Relaxed point defects in HgAs2Sn6 (Fd-3m)

Each is one defect in a periodic cell, named by the atoms that it adds and removes. Nearby atoms may have rearranged, and its site needn't be the most stable one. Unless it was free, the lattice is the bulk crystal's, which may come from another functional.

Sn in place of one As atom (As15Hg8Sn49, charge +5), loosely relaxed in r2SCAN:
72
Lattice="-8.4895 -8.4895 0 8.4895 -8.4895 0 0 0 16.9789" pbc="T T T"
Hg 4.248 -12.711 0.094
As 0.6 -13.325 0.592
As -4.876 -7.924 0.591
Sn -1.957 -13.876 1.121
Sn 1.093 -10.748 1.065
Sn -5.41 -10.483 1.105
Sn -2.306 -7.401 1.099
Sn 5.352 -9.59 1.894
Sn -1.158 -3.13 1.896
Sn -3.139 -11.64 2.393
Sn -1.143 -9.623 2.414
Sn -6.156 -6.175 2.352
Sn 6.556 -7.345 3.142
Sn 1.132 -1.984 3.144
Sn 2.996 -10.601 3.154
Sn -2.222 -5.448 3.156
As -7.882 -7.916 3.658
Hg 0.004 -12.675 4.281
Hg -4.219 -8.474 4.276
As -3.476 -12.016 4.986
As -0.83 -9.245 5.044
Sn 5.391 -6.129 5.403
Sn 2.423 -3.083 5.417
Sn 1.779 -9.575 5.51
Sn -1.052 -6.624 5.452
Sn -5.31 -5.322 6.019
Sn 1.157 -15.81 6.214
Sn 3.147 -7.345 6.648
Sn 1.179 -5.305 6.644
Sn -1.116 -14.619 7.44
Sn 1.854 -11.686 7.411
Sn -6.1 -9.56 7.409
Sn -3.107 -6.569 7.417
As -0.776 -12.009 7.754
As -3.49 -9.18 7.765
Hg -4.242 -12.725 8.492
Hg 0.063 -8.493 8.531
As 3.504 -7.85 9.226
As 0.802 -4.916 9.239
Sn 3.174 -10.452 9.623
Sn 6.078 -7.381 9.65
Sn -1.791 -5.316 9.632
Sn 1.123 -2.299 9.633
Sn -1.131 -11.615 10.363
Sn -3.105 -9.564 10.368
Sn 7.36 -9.575 10.879
Sn -3.081 -3.151 10.913
Sn -2.457 -13.792 11.597
Sn -5.35 -10.784 11.634
Sn 1.133 -10.412 11.604
Sn -1.784 -7.37 11.594
As 0.814 -7.798 12.018
As 3.434 -4.91 12.026
Hg 4.246 -8.487 12.781
Hg -0.01 -4.215 12.775
As 7.697 -9.171 13.484
As -3.454 -3.558 13.511
Sn -1.152 -15.06 13.808
Sn 2.429 -11.622 13.822
Sn -6.683 -9.597 13.832
Sn -3.12 -6.172 13.799
Sn 1.145 -7.369 14.621
Sn 3.111 -5.326 14.632
Sn 1.124 -13.829 15.002
Sn -5.404 -7.371 15.007
Sn 2.43 -9.605 15.817
Sn 5.345 -6.611 15.84
Sn -1.13 -6.16 15.83
Sn 1.78 -3.129 15.831
As 5.035 -9.231 16.253
As -0.833 -3.536 16.26
Hg 8.431 -8.499 16.943

Sn in place of one As atom (As15Hg8Sn49, charge -1), relaxed in r2SCAN:
72
Lattice="-8.4895 -8.4895 0 8.4895 -8.4895 0 0 0 16.9789" pbc="T T T"
Hg 4.287 -12.633 0.002
Hg 8.432 -8.52 0.007
As 0.681 -13.284 0.637
As -4.881 -7.844 0.706
Sn -1.876 -13.839 1.15
Sn 1.242 -10.703 1.212
Sn -5.387 -10.424 1.182
Sn -2.291 -7.299 1.231
Sn 5.283 -9.603 1.91
Sn -1.204 -3.193 1.91
Sn -3.101 -11.616 2.419
Sn -1.098 -9.592 2.389
Sn 2.601 -14.29 2.636
Sn 6.616 -7.394 3.117
Sn 3.229 -11.145 3.25
Sn -2.732 -5.279 3.215
Sn 1.073 -1.973 3.173
As -7.788 -7.867 3.655
Hg 0.005 -12.729 4.274
Hg -4.156 -8.575 4.41
As -3.482 -12.062 5.017
As -0.74 -9.172 4.982
Sn 1.875 -9.611 5.283
Sn -1.174 -6.55 5.307
Sn 5.367 -6.186 5.373
Sn 2.393 -3.151 5.409
Sn 3.211 -13.744 5.777
Sn -7.25 -7.291 6.236
Sn 3.086 -7.403 6.601
Sn 1.085 -5.368 6.615
Sn 1.852 -11.674 7.285
Sn -1.107 -14.655 7.389
Sn -6.105 -9.605 7.404
Sn -3.207 -6.552 7.353
As -0.765 -12.046 7.775
As -3.503 -9.178 7.791
Hg -0.032 -8.489 8.461
Hg 4.23 -4.248 8.464
As 3.49 -7.809 9.21
As 0.743 -4.952 9.232
Sn 3.107 -10.427 9.53
Sn 6.089 -7.4 9.593
Sn -1.873 -5.376 9.586
Sn 1.105 -2.343 9.618
Sn -1.129 -11.639 10.376
Sn -3.121 -9.605 10.391
Sn -3.139 -3.156 10.821
Sn 7.344 -9.611 10.861
Sn -2.414 -13.859 11.589
Sn -5.378 -10.809 11.638
Sn 1.133 -10.396 11.593
Sn -1.866 -7.377 11.617
As 0.743 -7.786 11.985
As 3.477 -4.931 12.017
Hg 4.247 -8.491 12.709
Hg -0.029 -4.222 12.762
As -3.48 -3.546 13.435
As 7.725 -9.187 13.479
Sn -1.135 -15.059 13.836
Sn 2.411 -11.59 13.845
Sn -6.645 -9.587 13.872
Sn -3.114 -6.152 13.859
Sn 1.12 -7.374 14.594
Sn 3.104 -5.336 14.618
Sn 1.135 -13.818 15.052
Sn -5.378 -7.356 15.103
Sn 2.4 -9.57 15.858
Sn 5.362 -6.552 15.871
Sn -1.11 -6.162 15.89
Sn 1.851 -3.118 15.881
As 5.005 -9.161 16.261
As -0.746 -3.551 16.266

Sn in place of one As atom (As15Hg8Sn49, charge +2, atomic moments summing to 0.6 μB), loosely relaxed in r2SCAN:
72
Lattice="-8.4895 -8.4895 0 8.4895 -8.4895 0 0 0 16.9789" pbc="T T T"
Hg 4.228 -12.673 0.003
As 0.465 -13.228 0.467
As -5.015 -7.862 0.655
Sn -2.034 -13.85 1.102
Sn 1.078 -10.693 1.097
Sn -5.453 -10.454 1.167
Sn -2.501 -7.202 1.355
Sn 5.217 -9.589 1.902
Sn -1.294 -3.158 2.02
Sn 2.152 -14.457 2.265
Sn -3.129 -11.579 2.393
Sn -1.168 -9.511 2.407
Sn 3.05 -11.078 3.113
Sn 6.514 -7.358 3.101
Sn 1.061 -2.017 3.184
Sn -2.66 -5.263 3.546
As -7.894 -7.908 3.578
Hg -0.063 -12.695 4.274
Hg -4.182 -8.569 4.333
As -3.43 -12.004 4.999
As -0.733 -9.207 5.014
Sn 1.887 -9.621 5.313
Sn -0.989 -6.597 5.443
Sn 5.417 -6.127 5.385
Sn 2.457 -3.079 5.441
Sn -4.958 -5.282 5.89
Sn -7.149 -7.218 6.072
Sn 3.18 -7.408 6.577
Sn 1.243 -5.333 6.663
Sn 1.973 -11.671 7.285
Sn -1.006 -14.643 7.356
Sn -6.033 -9.499 7.393
Sn -2.97 -6.618 7.481
As -0.658 -12.04 7.755
As -3.417 -9.212 7.807
Hg -4.166 -12.72 8.452
Hg 0.105 -8.527 8.53
As 3.55 -7.85 9.171
As 0.88 -4.902 9.269
Sn 3.181 -10.459 9.57
Sn 6.14 -7.395 9.561
Sn 1.161 -2.264 9.603
Sn -1.72 -5.351 9.687
Sn -1.083 -11.67 10.37
Sn -3.06 -9.617 10.411
Sn 7.374 -9.595 10.848
Sn -3.073 -3.161 10.878
Sn -2.461 -13.853 11.555
Sn -5.348 -10.781 11.647
Sn 1.161 -10.413 11.594
Sn -1.801 -7.397 11.655
As 3.423 -4.922 12
As 0.79 -7.816 12.059
Hg 4.213 -8.476 12.696
Hg -0.036 -4.205 12.818
As 7.691 -9.196 13.462
As -3.44 -3.557 13.495
Sn -1.198 -15.082 13.788
Sn 2.438 -11.62 13.816
Sn -6.688 -9.608 13.863
Sn -3.106 -6.176 13.875
Sn 3.05 -5.338 14.61
Sn 1.076 -7.391 14.674
Sn 1.085 -13.835 14.934
Sn -5.424 -7.359 15.037
Sn 2.4 -9.613 15.826
Sn 5.295 -6.602 15.818
Sn 1.777 -3.135 15.877
Sn -1.184 -6.182 15.993
As 4.996 -9.212 16.248
As -0.821 -3.573 16.38
Hg 8.356 -8.544 16.929

As in place of one Hg atom (As17Hg7Sn48, charge +1), loosely relaxed in r2SCAN:
72
Lattice="-8.4895 -8.4895 0 8.4895 -8.4895 0 0 0 16.9789" pbc="T T T"
As -4.983 -8.105 0.543
As 0.804 -13.591 0.753
Sn 1.035 -10.788 1.021
Sn -1.829 -13.882 1.085
Sn -5.325 -10.69 1.09
As -7.383 -7.683 1.075
Sn -2.45 -7.268 1.229
Sn 5.318 -9.601 1.795
Sn -1.171 -3.115 1.797
Sn -2.947 -11.612 2.384
Sn -1.05 -9.448 2.398
Sn 3.014 -10.714 3.057
Sn 6.537 -7.411 3.065
Sn 1.159 -2.16 3.095
Sn -2.439 -5.232 3.183
As 3.452 -13.32 3.52
As -7.863 -8.068 3.51
Hg 0.011 -12.716 4.185
Hg -4.227 -8.551 4.248
As -3.43 -12.073 4.979
As -0.82 -9.133 5.039
Sn 1.795 -9.564 5.357
Sn -1.122 -6.519 5.372
Sn 5.375 -6.202 5.358
Sn 2.449 -3.18 5.402
Sn 3.203 -13.692 6.129
Sn -7.209 -7.271 6.086
Sn 3.108 -7.4 6.623
Sn 1.144 -5.354 6.646
Sn -1.075 -14.7 7.342
Sn -6.092 -9.577 7.331
Sn 1.788 -11.574 7.364
Sn -3.112 -6.544 7.396
As -0.802 -12.075 7.74
As -3.485 -9.164 7.725
Hg -4.238 -12.709 8.468
Hg -0.006 -8.463 8.554
As 3.484 -7.805 9.228
As 0.754 -4.906 9.234
Sn 3.087 -10.415 9.612
Sn 6.095 -7.416 9.568
Sn -1.846 -5.356 9.636
Sn 1.079 -2.287 9.562
Sn -1.151 -11.657 10.349
Sn -3.137 -9.614 10.336
Sn 7.31 -9.623 10.852
Sn -3.164 -3.171 10.858
Sn -2.443 -13.869 11.554
Sn -5.395 -10.835 11.577
Sn 1.089 -10.455 11.649
Sn -1.873 -7.413 11.597
As 3.434 -4.965 11.95
As 0.726 -7.833 11.955
Hg 4.197 -8.499 12.699
Hg -0.031 -4.292 12.719
As 7.659 -9.202 13.456
As -3.523 -3.591 13.464
Sn -1.159 -15.067 13.793
Sn -6.721 -9.649 13.789
Sn -3.138 -6.201 13.833
Sn 2.379 -11.597 13.935
Sn 1.074 -7.423 14.57
Sn 3.052 -5.379 14.559
Sn -5.446 -7.428 14.952
Sn 1.085 -13.873 15.083
Sn 5.341 -6.553 15.821
Sn 1.776 -3.17 15.79
Sn 2.437 -9.521 15.907
Sn -1.162 -6.193 15.884
As 5.068 -9.169 16.17
As -0.821 -3.555 16.189
Hg 4.17 -12.768 16.969

As in place of one Hg atom (As17Hg7Sn48, charge +3), loosely relaxed in r2SCAN:
72
Lattice="-8.4895 -8.4895 0 8.4895 -8.4895 0 0 0 16.9789" pbc="T T T"
As -4.892 -7.956 0.548
As 0.596 -13.378 0.551
Sn -1.989 -13.899 1.061
Sn -5.4 -10.545 1.056
Sn 1.234 -10.782 1.202
Sn -2.33 -7.283 1.229
As -7.222 -7.246 1.24
Sn 5.356 -9.623 1.811
Sn -1.15 -3.148 1.826
Sn -3.099 -11.627 2.356
Sn -1.106 -9.602 2.357
Sn 6.518 -7.387 3.078
Sn 1.125 -2.029 3.098
Sn 3.2 -10.797 3.234
Sn -2.38 -5.283 3.221
As 3.507 -13.409 3.55
As -7.874 -7.923 3.588
Hg -0.031 -12.708 4.253
Hg -4.172 -8.582 4.313
As -3.477 -12.043 4.955
As -0.785 -9.207 4.973
Sn 1.819 -9.591 5.396
Sn -1.107 -6.594 5.388
Sn 5.353 -6.17 5.358
Sn 2.411 -3.131 5.387
Sn 3.228 -13.731 6.165
Sn -7.232 -7.261 6.175
Sn 3.103 -7.385 6.612
Sn 1.131 -5.345 6.608
Sn -1.11 -14.673 7.354
Sn 1.808 -11.609 7.388
Sn -6.096 -9.574 7.36
Sn -3.094 -6.59 7.416
As -0.796 -12.057 7.73
As -3.486 -9.2 7.729
Hg 0.002 -8.495 8.506
Hg 4.217 -4.254 8.468
As 3.469 -7.799 9.215
As 0.78 -4.925 9.205
Sn 3.109 -10.411 9.602
Sn 6.078 -7.422 9.563
Sn -1.817 -5.37 9.631
Sn 1.088 -2.308 9.568
Sn -1.167 -11.667 10.337
Sn -3.14 -9.622 10.344
Sn 7.321 -9.624 10.827
Sn -3.141 -3.178 10.837
Sn -2.462 -13.875 11.542
Sn -5.393 -10.841 11.585
Sn 1.075 -10.441 11.594
Sn -1.858 -7.424 11.591
As 0.732 -7.838 12.016
As 3.416 -4.976 11.954
Hg 4.179 -8.506 12.687
Hg -0.021 -4.291 12.696
As 7.649 -9.241 13.44
As -3.505 -3.571 13.451
Sn -1.201 -15.121 13.765
Sn 2.378 -11.646 13.811
Sn -6.727 -9.657 13.79
Sn -3.136 -6.182 13.8
Sn 1.064 -7.43 14.621
Sn 3.05 -5.394 14.559
Sn 1.082 -13.9 14.939
Sn -5.421 -7.432 14.939
Sn 2.362 -9.646 15.834
Sn 5.298 -6.638 15.785
Sn 1.776 -3.178 15.782
Sn -1.174 -6.18 15.859
As 4.972 -9.248 16.187
As -0.822 -3.56 16.206
Hg 4.226 -12.745 16.937

As in place of one Hg atom (As17Hg7Sn48, charge -1), loosely relaxed in r2SCAN:
72
Lattice="-8.4895 -8.4895 0 8.4895 -8.4895 0 0 0 16.9789" pbc="T T T"
As -5.048 -8.093 0.405
As 0.791 -13.755 0.63
As -7.53 -7.851 0.619
Sn -1.837 -13.923 1.101
Sn 1.034 -10.918 1.052
Sn -5.336 -10.659 1.09
Sn -2.53 -7.291 1.258
Sn 5.327 -9.598 1.863
Sn -1.145 -3.11 1.871
Sn -2.941 -11.609 2.353
Sn -1.028 -9.455 2.388
Sn 3.016 -10.766 3.093
Sn 6.65 -7.429 3.108
Sn 1.163 -1.98 3.104
As -7.678 -7.841 3.196
Sn -2.458 -5.249 3.215
As 3.428 -13.369 3.59
Hg 0.023 -12.758 4.219
Hg -4.264 -8.487 4.278
As -3.44 -12.056 4.942
As -0.794 -9.15 5.044
Sn 1.82 -9.551 5.377
Sn -1.135 -6.538 5.396
Sn 5.51 -6.164 5.424
Sn 2.452 -3.054 5.424
Sn -7.441 -7.473 6.046
Sn 2.986 -13.886 6.186
Sn 3.159 -7.349 6.581
Sn 1.161 -5.313 6.578
Sn 1.796 -11.583 7.366
Sn -3.175 -6.576 7.383
Sn -0.976 -14.605 7.5
Sn -6.049 -9.512 7.458
As -0.804 -11.955 7.817
As -3.416 -9.198 7.805
Hg -4.228 -12.7 8.444
Hg 0.043 -8.386 8.551
As 3.451 -7.77 9.205
As 0.736 -4.995 9.188
Sn 3.095 -10.387 9.589
Sn 6.06 -7.383 9.58
Sn -1.875 -5.356 9.582
Sn 1.106 -2.381 9.565
Sn -1.152 -11.625 10.43
Sn -3.15 -9.601 10.421
Sn 7.353 -9.599 10.804
Sn -3.134 -3.136 10.824
Sn -2.444 -13.872 11.593
Sn -5.42 -10.867 11.61
Sn 1.12 -10.409 11.645
Sn -1.845 -7.371 11.584
As 0.746 -7.8 12.007
As 3.44 -4.983 11.996
Hg 4.197 -8.506 12.687
Hg -0.038 -4.317 12.723
As 7.65 -9.217 13.427
As -3.487 -3.543 13.439
Sn -1.175 -15.094 13.811
Sn -6.743 -9.665 13.801
Sn -3.084 -6.152 13.811
Sn 2.403 -11.564 13.911
Sn 1.056 -7.438 14.634
Sn 3.035 -5.39 14.599
Sn -5.413 -7.413 14.824
Sn 1.107 -13.866 14.974
Sn 5.325 -6.582 15.846
Sn 1.754 -3.168 15.821
Sn -1.184 -6.195 15.946
Sn 2.418 -9.56 15.956
As 5.048 -9.188 16.231
As -0.84 -3.553 16.253
Hg 4.19 -12.756 16.965

As in place of one Hg atom (As17Hg7Sn48, charge -3), loosely relaxed in r2SCAN:
72
Lattice="-8.4895 -8.4895 0 8.4895 -8.4895 0 0 0 16.9789" pbc="T T T"
As 0.746 -13.461 0.764
As -5.029 -7.795 0.783
Sn 1.008 -10.807 0.974
Sn -2.382 -7.474 0.984
Sn -1.848 -13.86 1.12
Sn -5.335 -10.406 1.145
Sn 5.381 -9.587 1.987
Sn -1.112 -3.117 2.001
Sn -3.1 -11.644 2.403
Sn -1.131 -9.607 2.422
Sn 3.027 -10.82 3.029
Sn -2.412 -5.447 3.016
Sn 6.689 -7.372 3.132
Sn 1.155 -1.899 3.176
As 3.484 -13.421 3.509
As -7.691 -7.776 3.531
Hg 0.059 -12.746 4.169
Hg -4.217 -8.482 4.248
As -3.49 -12.044 5.007
As -0.732 -9.199 5.026
Sn 1.875 -9.619 5.335
Sn -1.151 -6.582 5.32
Sn 5.383 -6.166 5.351
Sn 2.402 -3.118 5.412
Sn 3.116 -13.842 6.121
Sn -7.37 -7.38 6.147
Sn 3.112 -7.387 6.583
Sn 1.101 -5.363 6.574
Sn -1.135 -14.637 7.39
Sn 1.86 -11.615 7.364
Sn -6.131 -9.6 7.422
Sn -3.129 -6.59 7.381
As -0.748 -12.021 7.756
As -3.522 -9.205 7.756
Hg -0.067 -8.557 8.436
Hg 4.171 -4.345 8.56
As 3.442 -7.793 9.195
As 0.726 -5.01 9.179
Sn 6.092 -7.528 9.536
Sn 3.107 -10.403 9.612
Sn -1.875 -5.392 9.633
Sn 0.947 -2.369 9.552
Sn -1.161 -11.679 10.367
Sn -3.176 -9.654 10.367
Sn -3.067 -3.09 10.832
Sn 7.404 -9.547 11.068
Sn -2.416 -13.955 11.546
Sn -5.477 -10.868 11.561
Sn 1.079 -10.433 11.621
Sn -1.937 -7.419 11.631
As 0.668 -7.826 11.943
As 3.474 -4.973 12.021
Hg 4.211 -8.485 12.724
Hg -0.049 -4.228 12.807
As -3.558 -3.563 13.418
Sn -1.131 -14.984 13.896
Sn 2.344 -11.546 13.937
Sn -6.523 -9.573 13.894
As 7.838 -9.11 13.943
Sn -3.08 -6.144 13.934
Sn 0.846 -7.579 14.605
Sn 2.913 -5.518 14.599
Sn 1.131 -13.823 15.149
Sn -5.351 -7.346 15.169
Sn 2.507 -9.502 15.91
Sn 5.31 -6.503 15.869
Sn -1.065 -5.929 15.944
Sn 1.962 -3.134 15.867
As 5.367 -9.108 16.36
As -0.649 -3.048 16.364
As 7.987 -8.956 16.523
Hg 4.315 -12.609 16.921

As in place of one Hg atom (As17Hg7Sn48, charge +2, atomic moments summing to 0.6 μB), loosely relaxed in r2SCAN:
72
Lattice="-8.4895 -8.4895 0 8.4895 -8.4895 0 0 0 16.9789" pbc="T T T"
As -4.879 -7.953 0.547
As 0.616 -13.378 0.589
Sn -1.971 -13.908 1.1
Sn 1.119 -10.767 1.076
Sn -5.409 -10.534 1.091
Sn -2.304 -7.39 1.093
Sn 5.316 -9.62 1.768
Sn -1.167 -3.153 1.792
As -6.442 -6.554 2.05
Sn -3.12 -11.646 2.371
Sn -1.12 -9.612 2.392
Sn 3.081 -10.765 3.107
Sn 6.474 -7.408 3.09
Sn -2.331 -5.392 3.09
Sn 1.108 -2.052 3.094
As 3.557 -13.379 3.553
As -7.938 -7.966 3.624
Hg -0.112 -12.69 4.319
Hg -4.227 -8.615 4.291
As -3.502 -12.053 4.975
As -0.812 -9.239 5.018
Sn 1.799 -9.614 5.374
Sn -1.131 -6.619 5.362
Sn 5.324 -6.185 5.373
Sn 2.38 -3.164 5.382
Sn 3.078 -13.875 6.16
Sn -7.381 -7.401 6.204
Sn 3.082 -7.412 6.619
Sn 1.106 -5.379 6.608
Sn -1.163 -14.677 7.401
Sn 1.793 -11.644 7.357
Sn -6.106 -9.634 7.385
Sn -3.145 -6.62 7.372
As -0.812 -12.061 7.743
As -3.494 -9.234 7.724
Hg 4.225 -4.271 8.439
Hg -0.011 -8.531 8.5
As 3.423 -7.826 9.228
As 0.741 -4.975 9.205
Sn 3.095 -10.446 9.576
Sn 6.027 -7.426 9.594
Sn -1.864 -5.394 9.589
Sn 1.08 -2.365 9.58
Sn -3.147 -9.633 10.344
Sn -1.17 -11.67 10.355
Sn 7.326 -9.624 10.819
Sn -3.136 -3.177 10.806
Sn -2.457 -13.878 11.565
Sn -5.401 -10.848 11.583
Sn 1.084 -10.443 11.584
Sn -1.858 -7.427 11.565
As 0.747 -7.822 11.924
As 3.432 -4.968 11.964
Hg 4.223 -8.526 12.697
Hg -0.056 -4.244 12.723
As 7.666 -9.223 13.435
As -3.495 -3.571 13.418
Sn -1.17 -15.099 13.779
Sn 2.39 -11.63 13.808
Sn -6.704 -9.62 13.78
Sn -3.124 -6.183 13.776
Sn 1.101 -7.398 14.532
Sn 3.075 -5.361 14.564
Sn -5.408 -7.397 14.942
Sn 1.112 -13.882 14.967
Sn 2.385 -9.595 15.793
Sn 5.321 -6.609 15.795
Sn -1.122 -6.167 15.803
Sn 1.797 -3.139 15.781
As 5 -9.23 16.129
As -0.809 -3.538 16.166
Hg -4.17 -4.183 16.834

As in place of one Hg atom (As17Hg7Sn48, charge -2, atomic moments summing to 0.5 μB), loosely relaxed in r2SCAN:
72
Lattice="-8.4895 -8.4895 0 8.4895 -8.4895 0 0 0 16.9789" pbc="T T T"
As 0.78 -13.476 0.752
As -5.04 -7.78 0.775
Sn 1.091 -10.828 1.038
Sn -2.399 -7.444 1.014
Sn -1.817 -13.852 1.141
Sn -5.329 -10.388 1.15
Sn 5.38 -9.568 2.023
Sn -1.122 -3.103 2.008
Sn -3.072 -11.621 2.397
Sn -1.097 -9.58 2.397
Sn 3.07 -10.827 3.108
Sn -2.404 -5.427 3.051
Sn 6.695 -7.354 3.158
Sn 1.157 -1.885 3.174
As 3.487 -13.434 3.53
As -7.687 -7.765 3.542
Hg 0.051 -12.719 4.217
Hg -4.225 -8.467 4.258
As -3.478 -12.023 5
As -0.748 -9.201 5.015
Sn -1.146 -6.587 5.335
Sn 1.854 -9.619 5.369
Sn 5.387 -6.143 5.364
Sn 2.41 -3.113 5.402
Sn 3.119 -13.846 6.143
Sn -7.372 -7.38 6.161
Sn 3.116 -7.383 6.578
Sn 1.112 -5.359 6.568
Sn -1.131 -14.616 7.401
Sn 1.86 -11.621 7.385
Sn -6.108 -9.6 7.414
Sn -3.121 -6.599 7.392
As -0.752 -12 7.772
As -3.496 -9.215 7.762
Hg -0.061 -8.577 8.433
Hg 4.172 -4.327 8.564
As 3.417 -7.781 9.193
As 0.753 -5.025 9.179
Sn 6.06 -7.497 9.526
Sn 0.955 -2.378 9.524
Sn 3.128 -10.398 9.611
Sn -1.85 -5.394 9.63
Sn -1.167 -11.674 10.382
Sn -3.174 -9.646 10.38
Sn -3.044 -3.091 10.823
Sn 7.41 -9.53 11
Sn -2.432 -13.945 11.553
Sn -5.494 -10.847 11.561
Sn 1.094 -10.429 11.606
Sn -1.892 -7.423 11.62
As 0.72 -7.816 11.915
As 3.461 -4.953 12.033
Hg 4.236 -8.488 12.727
Hg -0.044 -4.209 12.79
As -3.517 -3.571 13.418
Sn -1.155 -15.008 13.891
Sn 2.372 -11.635 13.862
Sn -6.577 -9.566 13.889
As 7.77 -9.136 13.859
Sn -3.059 -6.165 13.911
Sn 0.946 -7.503 14.571
Sn 2.961 -5.435 14.622
Sn 1.126 -13.859 15.133
Sn -5.339 -7.362 15.149
Sn 2.436 -9.594 15.824
Sn 5.321 -6.474 15.891
Sn -1.058 -5.994 15.936
Sn 1.911 -3.094 15.883
As 5.182 -9.081 16.395
As 7.791 -9.059 16.433
As -0.708 -3.158 16.366
Hg -4.175 -4.182 16.948

As in place of one Sn atom (As17Hg8Sn47, charge -1), relaxed in r2SCAN:
72
Lattice="-8.4895 -8.4895 0 8.4895 -8.4895 0 0 0 16.9789" pbc="T T T"
Hg 4.242 -12.694 0.006
Hg 8.448 -8.496 0
As 0.773 -13.423 0.717
As -5.012 -7.791 0.727
Sn -1.829 -13.858 1.137
Sn 1.122 -10.807 1.114
Sn -5.369 -10.406 1.105
Sn -2.402 -7.386 1.108
Sn 5.382 -9.599 1.888
Sn -1.114 -3.142 1.898
Sn -3.114 -11.64 2.363
Sn -1.135 -9.595 2.367
Sn 3.134 -10.83 3.133
Sn -2.419 -5.36 3.104
Sn 1.138 -1.894 3.149
Sn 6.649 -7.38 3.154
As 3.46 -13.452 3.465
As -7.709 -7.766 3.51
Hg 0.047 -12.751 4.213
Hg -4.252 -8.492 4.271
As -3.497 -12.021 4.969
As -0.742 -9.18 4.963
Sn 1.869 -9.628 5.388
Sn -1.21 -6.587 5.378
Sn 5.379 -6.138 5.375
Sn 2.382 -3.139 5.381
As 3.158 -13.797 6.023
Sn -7.209 -7.274 6.12
Sn 3.109 -7.347 6.601
Sn 1.075 -5.352 6.592
Sn -3.307 -6.688 7.35
Sn -1.055 -14.578 7.354
Sn 1.841 -11.715 7.357
Sn -6.091 -9.618 7.389
As -0.816 -11.973 7.779
As -3.488 -9.358 7.786
Hg 0.076 -8.434 8.492
Hg 4.167 -4.307 8.557
As 3.542 -7.681 9.207
As 0.692 -4.979 9.196
Sn 3.146 -10.331 9.528
Sn -1.939 -5.358 9.534
Sn 6.157 -7.373 9.553
Sn 1.084 -2.371 9.592
Sn -1.116 -11.628 10.391
Sn -3.135 -9.633 10.404
Sn 5.329 -11.631 10.85
Sn 7.339 -9.615 10.844
Sn -2.39 -13.861 11.58
Sn -5.401 -10.844 11.621
Sn 1.163 -10.385 11.582
Sn -1.883 -7.362 11.573
As 0.725 -7.783 11.993
As 3.494 -4.96 12.011
Hg 4.25 -8.511 12.736
Hg -0.011 -4.255 12.695
As 7.72 -9.184 13.455
As -3.504 -3.555 13.473
Sn -1.135 -15.062 13.834
Sn 2.386 -11.616 13.85
Sn -6.655 -9.595 13.847
Sn -3.136 -6.165 13.833
Sn 1.122 -7.378 14.602
Sn 3.119 -5.349 14.622
Sn 1.115 -13.829 15.084
Sn -5.387 -7.379 15.095
Sn 2.382 -9.597 15.854
Sn 5.371 -6.574 15.881
Sn -1.13 -6.168 15.858
Sn 1.835 -3.129 15.851
As 4.991 -9.189 16.256
As -0.762 -3.557 16.268
